Relaxed surfaces of CuTeBa2InO3 (P4/nmm)

Miller indices refer to the conventional cell with roughly a = 4.3 Å, c = 17.4 Å. A slab's termination, or an adsorbate's site, needn't be the most stable one. Unless it was free, the lattice is the bulk crystal's, which may come from another functional.

A (102) slab (12 Ba, 6 Cu, 6 In, 18 O and 6 Te atoms), relaxed in r2SCAN+rVV10 with the first 22 atoms held:
48
Lattice="4.254 0 0 0 19.0549 0 0 0 28.4697" pbc="T T F"
Ba 1.063 11.818 11.805
In 1.063 2.394 11.856
O 3.19 7.198 11.876
O 1.063 4.259 12.787
In 3.19 9.063 12.807
Ba 3.19 18.694 12.858
O 1.063 9.363 12.957
Cu 3.19 14.781 13.283
O 1.063 1.144 13.61
Ba 1.063 6.52 13.915
Te 1.063 16.165 13.974
Te 3.19 12.447 14.496
Ba 3.19 3.038 14.555
O 3.19 8.414 14.86
Cu 1.063 13.832 15.186
O 3.19 0.194 15.513
Ba 1.063 9.919 15.611
In 1.063 0.495 15.663
O 3.19 5.298 15.683
O 1.063 2.36 16.593
In 3.19 7.164 16.613
Ba 3.19 16.794 16.665
O 3.19 4.066 7.94
In 1.063 4.48 8.21
Ba 3.19 1.662 8.999
O 1.063 6.049 9.524
O 1.063 2.934 9.76
Te 1.063 18.103 9.961
Cu 3.19 16.758 10.153
Ba 1.063 8.358 10.328
Te 3.19 14.319 10.606
Ba 3.19 4.945 10.825
O 3.19 10.226 11.047
Cu 1.063 15.699 11.332
O 3.19 2.069 11.668
O 1.063 7.489 16.802
Cu 3.19 12.913 17.138
O 1.063 18.387 17.423
Ba 1.063 4.613 17.645
Te 1.063 14.294 17.864
Ba 3.19 1.199 18.142
Cu 1.063 11.854 18.316
Te 3.19 10.51 18.509
O 3.19 6.624 18.71
O 3.19 3.509 18.945
Ba 1.063 7.895 19.471
In 3.19 5.077 20.259
O 1.063 5.491 20.53

A (101) slab (12 Ba, 6 Cu, 6 In, 18 O and 6 Te atoms), relaxed in r2SCAN+rVV10:
48
Lattice="4.254 0 0 0 17.5727 0 0 0 27.8285" pbc="T T F"
Te 3.19 15.499 7.937
O 3.19 4.683 8.026
In 1.063 5.104 8.197
Cu 1.063 16.295 9.056
O 1.063 6.893 9.213
Ba 3.19 2.438 9.441
Ba 1.063 9.32 9.455
O 3.19 11.334 9.598
Ba 1.063 12.973 9.745
O 1.063 3.83 9.955
Cu 3.19 16.292 10.445
Ba 3.19 6.139 10.665
Te 1.063 0.113 11.205
O 3.19 8.653 11.231
In 3.19 10.733 11.645
O 1.063 10.993 11.696
O 3.19 3.465 11.986
In 1.063 3.79 12.103
Te 3.19 14.31 12.315
O 1.063 5.809 12.73
Cu 1.063 15.693 13.099
Ba 1.063 8.384 13.284
Ba 3.19 1.309 13.691
O 3.19 10.563 13.784
O 1.063 2.891 14.045
Ba 1.063 12.145 14.138
Ba 3.19 5.069 14.544
Cu 3.19 15.333 14.729
O 3.19 7.645 15.098
Te 1.063 16.716 15.513
In 3.19 9.664 15.726
O 1.063 9.989 15.842
O 3.19 2.461 16.132
In 1.063 2.72 16.184
O 1.063 4.8 16.598
Te 3.19 13.341 16.623
Ba 1.063 7.314 17.163
Cu 1.063 14.734 17.384
O 3.19 9.623 17.874
Ba 3.19 0.48 18.083
O 1.063 2.12 18.23
Ba 3.19 4.134 18.374
Ba 1.063 11.016 18.388
O 3.19 6.561 18.615
Cu 3.19 14.731 18.773
In 3.19 8.349 19.631
O 1.063 8.77 19.803
Te 1.063 15.527 19.891

A (203) slab (24 Ba, 12 Cu, 12 In, 36 O and 12 Te atoms), relaxed in r2SCAN+rVV10 with the first 46 atoms held:
96
Lattice="4.254 0 0 0 36.4098 0 0 0 30.228" pbc="T T F"
In 3.19 9.859 12.25
O 1.063 10.173 12.368
O 3.19 28.378 12.368
Ba 3.19 23 12.626
O 1.063 5.08 12.732
Te 1.063 17.044 12.668
Ba 1.063 29.954 12.957
Ba 3.19 0.492 13.287
O 3.19 25.366 13.511
Ba 1.063 7.446 13.618
Te 3.19 13.401 13.576
O 1.063 2.067 13.876
O 3.19 20.272 13.876
In 1.063 20.587 13.994
Cu 1.063 14.85 14.118
Cu 3.19 33.055 14.118
In 3.19 27.318 14.242
O 3.19 9.428 14.36
O 1.063 27.633 14.36
Ba 3.19 4.049 14.618
O 1.063 22.539 14.725
Te 1.063 34.504 14.66
Ba 1.063 11.003 14.949
Ba 3.19 17.951 15.279
O 3.19 6.416 15.503
Ba 1.063 24.905 15.61
Te 3.19 30.861 15.568
O 3.19 1.322 15.868
O 1.063 19.527 15.868
In 1.063 1.636 15.986
Cu 3.19 14.105 16.11
Cu 1.063 32.309 16.11
In 3.19 8.368 16.234
O 1.063 8.682 16.352
O 3.19 26.887 16.352
Ba 3.19 21.509 16.61
O 1.063 3.589 16.717
Te 1.063 15.553 16.652
Ba 1.063 28.463 16.942
Ba 3.19 35.411 17.271
O 3.19 23.875 17.496
Ba 1.063 5.955 17.602
Te 3.19 11.91 17.56
O 1.063 0.576 17.86
O 3.19 18.781 17.86
In 1.063 19.096 17.978
O 3.19 4.374 7.933
In 1.063 4.803 8.162
Ba 3.19 2.084 9.225
O 1.063 6.491 9.32
Te 3.19 15.068 9.331
O 1.063 3.427 9.855
Ba 1.063 8.838 9.874
O 3.19 21.798 9.918
In 1.063 22.23 10.127
O 3.19 10.768 10.331
Cu 1.063 15.781 10.484
Te 1.063 36.018 10.472
Ba 3.19 5.534 10.737
Ba 1.063 12.395 10.777
Cu 3.19 34.7 10.802
Ba 3.19 19.485 11.186
O 1.063 23.955 11.247
Te 3.19 32.324 11.501
O 3.19 7.892 11.587
O 3.19 2.783 11.841
O 1.063 20.843 11.83
Cu 3.19 15.55 11.95
Ba 1.063 26.344 11.855
In 1.063 3.111 11.991
Cu 1.063 33.766 12.09
Cu 3.19 31.599 18.138
In 3.19 25.844 18.237
Cu 1.063 13.405 18.278
Ba 3.19 2.611 18.373
O 3.19 8.112 18.398
O 1.063 26.171 18.387
O 1.063 21.062 18.641
Te 1.063 33.041 18.727
O 3.19 5 18.981
Ba 1.063 9.47 19.042
Cu 1.063 30.664 19.426
Ba 3.19 16.56 19.451
Ba 1.063 23.421 19.491
Cu 3.19 13.174 19.744
Te 3.19 29.346 19.756
O 1.063 18.187 19.897
In 3.19 6.724 20.101
O 1.063 7.157 20.31
Ba 3.19 20.116 20.354
O 3.19 25.528 20.373
Te 1.063 13.886 20.897
O 3.19 22.464 20.908
Ba 1.063 26.871 21.003
In 3.19 24.152 22.066
O 1.063 24.581 22.295

A (103) slab (32 Ba, 16 Cu, 16 In, 48 O and 16 Te atoms), relaxed in r2SCAN+rVV10 with the first 52 atoms held:
128
Lattice="8.508 0 0 0 21.2972 0 0 0 29.4294" pbc="T T F"
Cu 3.19 13.013 12.16
Cu 7.444 13.013 12.16
Ba 3.19 16.938 12.442
Ba 7.444 16.938 12.442
O 3.19 6.466 12.574
O 7.444 6.466 12.574
O 3.19 3.254 12.826
O 7.444 3.254 12.826
Te 3.19 10.5 12.936
Te 7.444 10.5 12.936
Te 1.063 14.251 13.087
Te 5.317 14.251 13.087
O 1.063 0.2 13.197
O 5.317 0.2 13.197
O 1.063 18.285 13.45
O 5.317 18.285 13.45
Ba 1.063 7.813 13.582
Ba 5.317 7.813 13.582
Cu 1.063 11.738 13.863
Cu 5.317 11.738 13.863
In 3.19 4.922 14.075
In 7.444 4.922 14.075
O 1.063 5.191 14.277
O 5.317 5.191 14.277
Ba 1.063 2.222 14.711
Ba 5.317 2.222 14.711
Ba 3.19 19.979 14.718
Ba 7.444 19.979 14.718
O 3.19 17.01 15.153
O 7.444 17.01 15.153
In 1.063 17.279 15.354
In 5.317 17.279 15.354
Cu 3.19 10.463 15.566
Cu 7.444 10.463 15.566
Ba 3.19 14.389 15.847
Ba 7.444 14.389 15.847
O 3.19 3.917 15.979
O 7.444 3.917 15.979
O 3.19 0.704 16.232
O 7.444 0.704 16.232
Te 3.19 7.95 16.342
Te 7.444 7.95 16.342
Te 1.063 11.702 16.493
Te 5.317 11.702 16.493
O 1.063 18.948 16.603
O 5.317 18.948 16.603
O 1.063 15.736 16.856
O 5.317 15.736 16.856
Ba 1.063 5.263 16.988
Ba 5.317 5.263 16.988
Cu 1.063 9.189 17.269
Cu 5.317 9.189 17.269
O 3.268 0.796 8.13
Ba 3.201 3.58 8.343
Ba 0.882 7.147 8.305
O 7.427 0.727 8.366
In 1.041 1.017 8.535
In 5.366 1.035 8.604
Ba 7.454 19.499 9.043
Ba 3.198 19.56 9.013
O 2.97 8.876 9.148
O 7.632 8.92 9.162
Cu 3.199 15.454 9.437
Cu 7.442 15.459 9.435
O 2.877 5.639 9.536
Te 3.225 12.979 9.46
Te 7.411 12.98 9.464
Te 1.072 16.81 9.477
Te 5.315 16.832 9.485
O 7.747 5.718 9.644
Ba 5.283 9.961 9.55
O 1.386 2.556 9.893
O 5.036 2.638 9.895
O 1.08 20.717 9.996
O 5.317 20.723 10.021
Ba 1.075 10.316 10.134
Cu 1.065 14.182 10.415
Cu 5.318 14.216 10.444
In 3.188 7.417 10.635
In 7.405 7.479 10.686
O 5.293 7.72 10.935
O 1.06 7.755 10.984
Ba 5.442 4.812 11.244
Ba 7.483 1.249 11.341
Ba 1.018 4.758 11.332
Ba 3.2 1.227 11.409
O 3.193 19.535 11.699
O 7.452 19.569 11.704
In 1.074 19.811 11.949
In 5.318 19.812 11.956
In 3.19 2.389 17.473
In 7.434 2.39 17.48
O 1.055 2.632 17.725
O 5.315 2.666 17.73
Ba 5.308 20.974 18.02
Ba 7.49 17.443 18.098
Ba 1.025 20.952 18.088
Ba 3.066 17.39 18.185
O 7.448 14.446 18.445
O 3.215 14.481 18.495
In 1.103 14.722 18.743
In 5.32 14.785 18.795
Cu 3.19 7.985 18.985
Cu 7.443 8.019 19.014
Ba 7.433 11.886 19.295
O 3.191 1.479 19.408
O 7.428 1.484 19.433
O 3.472 19.563 19.534
O 7.122 19.645 19.536
O 0.761 16.483 19.786
Te 3.193 5.369 19.944
Ba 3.225 12.24 19.879
O 5.631 16.562 19.893
Te 7.436 5.392 19.953
Cu 1.066 6.742 19.994
Cu 5.309 6.748 19.993
Te 1.097 9.221 19.965
Te 5.283 9.222 19.97
O 0.876 13.281 20.267
O 5.538 13.325 20.281
Ba 5.31 2.641 20.416
Ba 1.054 2.702 20.387
In 3.142 21.166 20.826
In 7.467 21.184 20.895
O 1.081 0.177 21.063
Ba 7.626 15.055 21.125
Ba 5.307 18.621 21.087
O 5.24 0.108 21.299

A (001) slab (4 Ba, 2 Cu, 2 In, 6 O and 2 Te atoms), relaxed in r2SCAN+rVV10:
16
Lattice="4.254 0 0 0 4.254 0 0 0 30.6276" pbc="T T F"
O 1.063 1.063 7.898
Ba 3.19 3.19 8.193
In 1.063 1.063 9.955
O 3.19 1.063 10.301
O 1.063 3.19 10.301
Ba 3.19 3.19 12
Te 1.063 1.063 13.764
Cu 3.19 1.063 15.314
Cu 1.063 3.19 15.314
Te 3.19 3.19 16.863
Ba 1.063 1.063 18.628
O 3.19 1.063 20.327
O 1.063 3.19 20.327
In 3.19 3.19 20.673
Ba 1.063 1.063 22.435
O 3.19 3.19 22.73

A (101) slab (20 Ba, 10 Cu, 10 In, 30 O and 10 Te atoms), relaxed in r2SCAN+rVV10 with the first 32 atoms held:
80
Lattice="4.254 0 0 0 17.5727 0 0 0 36.0834" pbc="T T F"
O 1.063 3.043 14.091
Ba 1.063 12.043 14.145
Ba 3.19 5.096 14.604
Cu 3.19 15.256 14.946
O 3.19 7.547 15.215
Te 1.063 16.756 15.321
In 3.19 9.57 15.72
O 1.063 9.896 15.801
O 3.19 2.528 16.155
In 1.063 2.854 16.236
Te 3.19 13.24 16.635
O 1.063 4.876 16.741
Cu 1.063 14.741 17.01
Ba 1.063 7.327 17.352
Ba 3.19 0.381 17.811
O 3.19 9.381 17.865
O 1.063 2.013 18.219
Ba 1.063 11.013 18.272
Ba 3.19 4.066 18.731
Cu 3.19 14.226 19.074
O 3.19 6.518 19.343
Te 1.063 15.727 19.448
In 3.19 8.54 19.847
O 1.063 8.866 19.928
O 3.19 1.498 20.282
In 1.063 1.824 20.364
Te 3.19 12.21 20.763
O 1.063 3.846 20.868
Cu 1.063 13.711 21.137
Ba 1.063 6.298 21.48
Ba 3.19 16.924 21.939
O 3.19 8.351 21.992
O 3.19 4.687 7.991
Te 3.19 15.499 8.033
In 1.063 5.115 8.165
Cu 1.063 16.317 9.12
O 1.063 6.908 9.167
Ba 3.19 2.462 9.421
Ba 1.063 9.329 9.426
O 3.19 11.318 9.595
Ba 1.063 12.981 9.783
O 1.063 3.863 9.943
Ba 3.19 6.146 10.632
Cu 3.19 16.267 10.573
Te 1.063 0.2 11.197
O 3.19 8.634 11.216
In 3.19 10.706 11.633
O 1.063 10.965 11.696
O 3.19 3.485 11.973
In 1.063 3.841 12.095
Te 3.19 14.264 12.396
O 1.063 5.852 12.695
Cu 1.063 15.71 12.917
Ba 1.063 8.358 13.268
Ba 3.19 1.411 13.684
O 3.19 10.448 13.771
O 1.063 0.946 22.312
Ba 1.063 9.982 22.399
Ba 3.19 3.036 22.816
Cu 3.19 13.256 23.166
O 3.19 5.541 23.388
Te 1.063 14.702 23.687
In 3.19 7.553 23.989
O 1.063 7.909 24.11
O 3.19 0.429 24.387
In 1.063 0.688 24.45
O 1.063 2.76 24.867
Te 3.19 11.194 24.887
Ba 1.063 5.247 25.452
Cu 1.063 12.7 25.511
O 3.19 7.531 26.141
Ba 3.19 15.985 26.301
O 1.063 0.075 26.488
Ba 3.19 2.064 26.658
Ba 1.063 8.932 26.663
O 3.19 4.486 26.916
Cu 3.19 12.65 26.964
In 3.19 6.279 27.918
O 1.063 6.707 28.093
Te 1.063 13.468 28.051

A (102) slab (20 Ba, 10 Cu, 10 In, 30 O and 10 Te atoms), relaxed in r2SCAN+rVV10 with the first 32 atoms held:
80
Lattice="4.254 0 0 0 19.0549 0 0 0 36.0825" pbc="T T F"
Te 3.19 12.447 14.496
Ba 3.19 3.038 14.555
O 3.19 8.414 14.86
Cu 1.063 13.832 15.186
O 3.19 0.194 15.513
Ba 1.063 9.919 15.611
In 1.063 0.495 15.663
O 3.19 5.298 15.683
O 1.063 2.36 16.593
In 3.19 7.164 16.613
Ba 3.19 16.794 16.665
O 1.063 7.464 16.763
Cu 3.19 12.882 17.09
O 1.063 18.3 17.416
Ba 1.063 4.621 17.721
Te 1.063 14.266 17.78
Te 3.19 10.548 18.302
Ba 3.19 1.138 18.361
O 3.19 6.514 18.666
Cu 1.063 11.932 18.993
O 3.19 17.35 19.319
Ba 1.063 8.02 19.418
O 3.19 3.399 19.489
In 1.063 17.65 19.469
O 1.063 0.461 20.4
In 3.19 5.264 20.42
Ba 3.19 14.895 20.471
O 1.063 5.565 20.57
Cu 3.19 10.982 20.896
O 1.063 16.4 21.222
Ba 1.063 2.721 21.528
Te 1.063 12.366 21.587
O 3.19 4.093 8.004
In 1.063 4.487 8.277
Ba 3.19 1.652 9.007
O 1.063 6.021 9.633
O 1.063 2.917 9.784
Te 1.063 18.079 9.963
Cu 3.19 16.72 10.118
Ba 1.063 8.328 10.405
Te 3.19 14.246 10.364
Ba 3.19 4.942 10.911
O 3.19 10.211 11.04
Cu 1.063 15.58 11.262
O 3.19 2.057 11.667
Ba 1.063 11.775 11.689
In 1.063 2.351 11.863
O 3.19 7.225 11.992
Ba 3.19 18.679 12.842
O 1.063 4.176 12.895
In 3.19 9.142 12.863
Cu 3.19 14.795 12.922
O 1.063 9.384 12.999
O 1.063 1.084 13.599
Te 1.063 16.077 13.879
Ba 1.063 6.516 13.96
Ba 3.19 18.298 22.123
Te 3.19 8.737 22.203
O 3.19 4.675 22.483
O 3.19 15.43 23.083
O 3.19 1.583 23.188
Ba 1.063 6.135 23.241
Cu 1.063 10.019 23.16
In 1.063 15.671 23.219
O 1.063 17.588 24.091
In 3.19 3.408 24.219
O 1.063 3.702 24.416
Ba 3.19 13.038 24.393
Cu 3.19 9.234 24.82
O 1.063 14.603 25.042
Ba 1.063 0.817 25.171
Te 1.063 10.568 25.719
Ba 3.19 16.486 25.677
Cu 1.063 8.094 25.965
Te 3.19 6.735 26.119
O 3.19 2.842 26.298
O 3.19 18.793 26.449
Ba 1.063 4.107 27.075
In 3.19 1.272 27.805
O 1.063 1.666 28.078

A (203) slab (36 Ba, 18 Cu, 18 In, 54 O and 18 Te atoms), relaxed in r2SCAN+rVV10 with the first 48 atoms held:
144
Lattice="4.254 0 0 0 36.4098 0 0 0 36.2042" pbc="T T F"
Ba 3.19 17.951 15.279
O 3.19 6.416 15.503
Ba 1.063 24.905 15.61
Te 3.19 30.861 15.568
O 3.19 1.322 15.868
O 1.063 19.527 15.868
In 1.063 1.636 15.986
Cu 3.19 14.105 16.11
Cu 1.063 32.309 16.11
In 3.19 8.368 16.234
O 1.063 8.682 16.352
O 3.19 26.887 16.352
Ba 3.19 21.509 16.61
O 1.063 3.589 16.717
Te 1.063 15.553 16.652
Ba 1.063 28.463 16.942
Ba 3.19 35.411 17.271
O 3.19 23.875 17.496
Ba 1.063 5.955 17.602
Te 3.19 11.91 17.56
O 1.063 0.576 17.86
O 3.19 18.781 17.86
In 1.063 19.096 17.978
Cu 1.063 13.359 18.102
Cu 3.19 31.564 18.102
In 3.19 25.827 18.226
O 3.19 7.937 18.344
O 1.063 26.142 18.344
Ba 3.19 2.558 18.602
Te 1.063 33.013 18.644
O 1.063 21.048 18.709
Ba 1.063 9.512 18.934
Ba 3.19 16.46 19.263
O 3.19 4.924 19.488
Ba 1.063 23.414 19.594
Te 3.19 29.37 19.552
O 1.063 18.036 19.852
O 3.19 36.241 19.852
In 1.063 0.145 19.97
Cu 3.19 12.613 20.094
Cu 1.063 30.818 20.094
In 3.19 6.877 20.218
O 1.063 7.191 20.336
O 3.19 25.396 20.336
Te 1.063 14.062 20.636
Ba 3.19 20.018 20.594
O 1.063 2.098 20.701
Ba 1.063 26.972 20.926
O 3.19 4.441 8.022
In 1.063 4.858 8.254
Ba 3.19 2.107 9.258
Te 3.19 15.148 9.258
O 1.063 6.517 9.457
O 1.063 3.44 9.901
Ba 1.063 8.891 9.978
O 3.19 21.852 9.972
In 1.063 22.262 10.196
O 3.19 10.82 10.365
Cu 1.063 15.84 10.432
Te 1.063 35.989 10.472
Ba 1.063 12.459 10.733
Ba 3.19 5.585 10.833
Cu 3.19 34.653 10.771
Ba 3.19 19.488 11.151
Te 3.19 32.217 11.273
O 1.063 23.934 11.388
O 3.19 7.979 11.692
O 1.063 20.823 11.83
O 3.19 2.787 11.861
Cu 3.19 15.632 11.866
Ba 1.063 26.313 11.92
In 1.063 3.101 12.026
Cu 1.063 33.641 12.02
In 3.19 9.994 12.332
O 1.063 10.254 12.414
O 3.19 28.271 12.362
Te 1.063 17.045 12.664
Ba 3.19 22.998 12.761
Ba 1.063 29.886 12.842
O 1.063 5.023 12.865
Ba 3.19 0.48 13.27
Te 3.19 13.436 13.458
O 3.19 25.399 13.608
Ba 1.063 7.468 13.68
O 3.19 20.196 13.804
Cu 3.19 33.043 13.754
O 1.063 2.01 13.875
In 1.063 20.542 13.968
Cu 1.063 14.809 14.145
In 3.19 27.397 14.285
O 3.19 9.502 14.423
O 1.063 27.647 14.394
Ba 3.19 4.045 14.634
Te 1.063 34.408 14.579
O 1.063 22.474 14.78
Ba 1.063 11.069 14.969
Ba 3.19 33.854 21.236
O 3.19 22.449 21.424
Ba 1.063 4.468 21.57
Te 3.19 10.515 21.625
O 3.19 17.276 21.81
O 1.063 35.421 21.781
In 1.063 17.526 21.919
Cu 3.19 30.114 22.059
In 3.19 24.381 22.236
O 3.19 6.503 22.33
O 1.063 24.727 22.4
Ba 3.19 1.045 22.524
Cu 1.063 11.88 22.45
O 1.063 19.524 22.596
Te 1.063 31.487 22.746
Ba 1.063 8.033 22.934
O 3.19 3.49 23.339
Ba 3.19 15.036 23.363
Ba 1.063 21.925 23.443
Te 3.19 27.878 23.54
O 1.063 16.652 23.842
O 3.19 34.669 23.79
In 1.063 34.929 23.872
In 3.19 5.412 24.178
Cu 3.19 11.282 24.184
O 1.063 5.726 24.343
Ba 3.19 18.61 24.284
Cu 1.063 29.291 24.338
O 3.19 24.1 24.375
O 1.063 0.534 24.512
O 3.19 20.989 24.817
Te 1.063 12.705 24.931
Ba 1.063 25.435 25.053
Ba 1.063 2.928 25.372
Cu 1.063 10.27 25.433
Ba 3.19 32.464 25.472
Te 3.19 8.934 25.732
Cu 3.19 29.083 25.773
O 1.063 34.103 25.839
In 3.19 22.661 26.008
O 1.063 23.071 26.233
Ba 3.19 36.031 26.226
O 3.19 5.073 26.303
O 3.19 1.996 26.747
Ba 1.063 6.406 26.946
Te 1.063 29.774 26.946
In 3.19 3.655 27.95
O 1.063 4.072 28.182
